Relaxed structures: F-43m ZnSe(110) on P213 OsSi(110)

3 cells of ZnSe(110) on 2 of OsSi(110), with [1-1-2] along [1-10]; the film is strained by −2.9% and −2.9% in the plane and +2.4% along its normal. The learned potential PET-MAD placed the film on the substrate, for up to three pairs of terminations. DFT then relaxed up to 6 Å on each side of the interface, with the rest of the substrate held and the rest of the film rigid, and the same atoms of each slab alone.

The interface (56 Os, 30 Se, 56 Si and 30 Zn atoms), relaxed in r2SCAN+rVV10:
172
Lattice="0 6.7093 0 -9.4883 0 0 0 0 56" pbc="T T F"
Si -6.626 3.384 6.625
Si -1.882 3.384 6.625
Os -8.927 2.669 7.187
Os -4.183 2.669 7.187
Si -7.579 0.673 7.252
Si -2.835 0.673 7.252
Os -5.261 0.17 7.96
Os -0.517 0.17 7.96
Os -7.592 5.117 8
Os -2.848 5.117 8
Si -5.136 4.556 8.584
Si -0.392 4.556 8.584
Os -6.537 2.534 8.863
Os -1.793 2.534 8.863
Si -9.061 1.802 9.402
Si -4.317 1.802 9.402
Si -6.682 6.692 9.867
Si -1.938 6.692 9.867
Si -7.507 3.993 10.481
Si -2.763 3.993 10.481
Os -8.917 5.882 10.465
Os -4.173 5.882 10.465
Os -7.691 1.683 11.323
Os -2.947 1.683 11.323
Os -5.323 3.368 11.31
Os -0.579 3.368 11.31
Si -5.153 1.099 12.133
Si -0.409 1.099 12.133
Os -6.522 5.872 12.133
Os -1.778 5.872 12.133
Si -9.079 5.032 12.711
Si -4.335 5.032 12.711
Si -6.707 3.355 13.232
Si -1.963 3.355 13.232
Si -7.525 0.578 13.81
Si -2.781 0.578 13.81
Os -8.894 2.515 13.81
Os -4.15 2.515 13.81
Os -5.338 0 14.65
Os -0.594 0 14.65
Os -7.71 5.032 14.647
Os -2.966 5.032 14.647
Os -6.522 2.517 15.487
Os -1.778 2.517 15.487
Si -5.153 4.454 15.487
Si -0.409 4.454 15.487
Si -9.079 1.677 16.065
Si -4.335 1.677 16.065
Si -6.707 0 16.586
Si -1.963 0 16.586
Si -7.525 3.933 17.165
Si -2.781 3.933 17.165
Os -8.894 5.869 17.165
Os -4.15 5.869 17.165
Os -7.71 1.677 18.002
Os -2.966 1.677 18.002
Os -5.338 3.355 18.004
Os -0.594 3.355 18.004
Si -5.153 1.099 18.842
Si -0.409 1.099 18.842
Os -6.522 5.872 18.842
Os -1.778 5.872 18.842
Si -9.079 5.032 19.42
Si -4.335 5.032 19.42
Si -6.707 3.355 19.941
Si -1.963 3.355 19.941
Si -7.525 0.578 20.519
Si -2.781 0.578 20.519
Os -8.894 2.515 20.519
Os -4.15 2.515 20.519
Os -5.338 0 21.359
Os -0.594 0 21.359
Os -7.71 5.032 21.357
Os -2.966 5.032 21.357
Os -6.522 2.517 22.196
Os -1.778 2.517 22.196
Si -5.153 4.454 22.196
Si -0.409 4.454 22.196
Si -9.079 1.677 22.775
Si -4.335 1.677 22.775
Si -6.707 0 23.296
Si -1.963 0 23.296
Si -7.525 3.933 23.874
Si -2.781 3.933 23.874
Os -8.894 5.869 23.874
Os -4.15 5.869 23.874
Os -7.699 1.679 24.679
Os -2.959 1.676 24.715
Os -5.317 3.358 24.718
Os -0.585 3.356 24.695
Si -0.392 1.073 25.532
Os -1.815 5.837 25.515
Os -6.528 5.864 25.523
Si -5.132 1.091 25.588
Si -9.065 5.078 26.16
Si -4.289 5.075 26.18
Si -6.618 3.365 26.674
Si -1.919 3.363 26.662
Os -8.799 2.603 27.116
Si -7.524 0.575 27.266
Si -2.749 0.571 27.307
Os -4.113 2.541 27.261
Os -0.454 0.121 27.846
Os -5.298 6.695 27.985
Os -7.636 5.006 28.08
Os -2.848 5.01 28.154
Si -5.146 4.52 28.839
Os -1.578 2.578 28.872
Si -0.336 4.54 28.919
Os -6.548 2.486 28.952
Si -4.428 1.534 29.427
Si -8.881 1.799 29.374
Zn -1.638 6.548 30.047
Zn -6.711 0.119 30.228
Zn -3.086 4.265 30.607
Se -8.855 5.564 30.937
Se -2.827 1.657 31.094
Se -5.744 3.783 31.078
Se -5.853 0.169 32.742
Se -9.024 2.202 32.753
Se -2.497 4.79 32.918
Zn -6.661 2.414 33.041
Zn -0.055 4.484 33.04
Zn -3.516 0.236 33.162
Zn -0.142 1.381 34.905
Zn -3.369 3.65 34.91
Zn -6.531 5.881 34.899
Se -2.578 1.385 35.014
Se -5.77 3.587 34.952
Se -8.921 5.777 34.977
Se -5.769 0.204 36.99
Zn -3.365 0.248 36.989
Se -8.932 2.441 36.99
Zn -6.528 2.485 36.989
Se -2.606 4.677 36.99
Zn -0.203 4.721 36.989
Se -2.606 1.323 39.033
Zn -0.203 1.366 39.033
Se -5.769 3.559 39.033
Zn -3.365 3.603 39.033
Se -8.932 5.795 39.033
Zn -6.528 5.839 39.033
Se -5.769 0.204 41.077
Zn -3.365 0.248 41.076
Se -8.932 2.441 41.077
Zn -6.528 2.485 41.076
Se -2.606 4.677 41.077
Zn -0.203 4.721 41.076
Se -2.606 1.323 43.12
Zn -0.203 1.366 43.119
Se -5.769 3.559 43.12
Zn -3.365 3.603 43.119
Se -8.932 5.795 43.12
Zn -6.528 5.839 43.119
Zn -3.378 0.235 45.127
Zn -6.541 2.472 45.127
Zn -0.215 4.708 45.127
Se -5.785 0.185 45.186
Se -8.948 2.422 45.186
Se -2.622 4.658 45.186
Se -2.604 1.325 47.159
Se -5.766 3.562 47.159
Se -8.929 5.798 47.159
Zn -0.191 1.383 47.3
Zn -3.353 3.619 47.3
Zn -6.516 5.856 47.3
Zn -6.768 2.142 48.77
Zn -0.442 4.379 48.77
Zn -3.605 6.615 48.77
Se -5.852 0.083 49.435
Se -9.015 2.32 49.435
Se -2.69 4.556 49.435

The strained slab of F-43m ZnSe(110) alone (30 Se and 30 Zn atoms), relaxed in r2SCAN+rVV10:
60
Lattice="0 6.7093 0 -9.4883 0 0 0 0 32" pbc="T T F"
Se -2.675 1.209 6.616
Se -5.837 3.447 6.62
Se -8.999 5.685 6.619
Zn -0.43 1.034 7.286
Zn -3.59 3.268 7.286
Zn -6.753 5.507 7.288
Zn -3.334 0.272 8.755
Zn -6.497 2.511 8.757
Zn -0.171 4.747 8.756
Se -5.747 0.215 8.899
Se -8.91 2.452 8.896
Se -2.585 4.688 8.896
Se -2.599 1.311 10.872
Zn -0.191 1.362 10.929
Se -5.761 3.547 10.872
Zn -3.353 3.597 10.929
Se -8.925 5.784 10.872
Zn -6.518 5.832 10.93
Se -5.745 0.213 12.939
Zn -3.342 0.257 12.938
Se -8.908 2.45 12.939
Zn -6.504 2.493 12.938
Se -2.582 4.686 12.939
Zn -0.179 4.73 12.938
Se -2.582 1.331 14.982
Zn -0.179 1.375 14.982
Se -5.745 3.568 14.982
Zn -3.342 3.611 14.982
Se -8.908 5.804 14.982
Zn -6.504 5.848 14.982
Se -5.745 0.213 17.025
Zn -3.342 0.257 17.025
Se -8.908 2.45 17.025
Zn -6.504 2.493 17.025
Se -2.582 4.686 17.025
Zn -0.179 4.73 17.025
Se -2.582 1.331 19.069
Zn -0.179 1.375 19.068
Se -5.745 3.568 19.069
Zn -3.342 3.611 19.068
Se -8.908 5.804 19.069
Zn -6.504 5.848 19.068
Se -5.761 0.194 21.135
Zn -3.354 0.244 21.076
Se -8.924 2.431 21.135
Zn -6.517 2.481 21.076
Se -2.599 4.667 21.135
Zn -0.192 4.717 21.076
Se -2.58 1.334 23.108
Se -5.742 3.57 23.108
Se -8.905 5.807 23.108
Zn -0.167 1.391 23.249
Zn -3.329 3.628 23.249
Zn -6.492 5.864 23.249
Zn -6.744 2.151 24.719
Zn -0.418 4.388 24.719
Zn -3.581 6.624 24.719
Se -5.829 0.092 25.384
Se -8.991 2.329 25.384
Se -2.666 4.565 25.384
